Relaxed crystal structures

BeZnSi2As4 (I-4), relaxed in r2SCAN+rVV10:
{"group": "I-4", "cell": {"a": 5.448, "c": 10.78}, "sites": [["Be", "2a", 0, 0, 0], ["Zn", "2c", 0, 0.5, 0.25], ["Si", "2b", 0, 0, 0.5], ["Si", "2d", 0, 0.5, 0.75], ["As", "8g", 0.2373, 0.2476, 0.8802]]}

K4ZnAs2 (R-3m), relaxed in r2SCAN+rVV10:
{"group": "R-3m", "cell": {"a": 5.69, "c": 26.706}, "sites": [["K", "6c", 0, 0, 0.2085], ["K", "6c", 0, 0, 0.3829], ["Zn", "3a", 0, 0, 0], ["As", "6c", 0, 0, 0.0854]]}

NaZnAs (P4/nmm), relaxed in r2SCAN+rVV10:
{"group": "P4/nmm", "origin": 2, "cell": {"a": 4.123, "c": 7.012}, "sites": [["Na", "2c", 0.25, 0.25, 0.3516], ["Zn", "2a", 0.75, 0.25, 0], ["As", "2c", 0.25, 0.25, 0.7817]]}

Rb2Zn5As4 (Cmcm), relaxed in r2SCAN+rVV10:
{"group": "Cmcm", "cell": {"a": 11.591, "b": 7.047, "c": 11.682}, "sites": [["Rb", "8e", 0.2185, 0, 0], ["Zn", "4c", 0, 0.0099, 0.25], ["Zn", "8f", 0, 0.3441, 0.6085], ["Zn", "8g", 0.1436, 0.3849, 0.25], ["As", "8f", 0, 0.2797, 0.0993], ["As", "8g", 0.1568, 0.7574, 0.25]]}

KZnAs (P4/nmm), relaxed in r2SCAN+rVV10:
{"group": "P4/nmm", "origin": 2, "cell": {"a": 4.287, "c": 7.719}, "sites": [["K", "2c", 0.25, 0.25, 0.3472], ["Zn", "2a", 0.75, 0.25, 0], ["As", "2c", 0.25, 0.25, 0.8112]]}
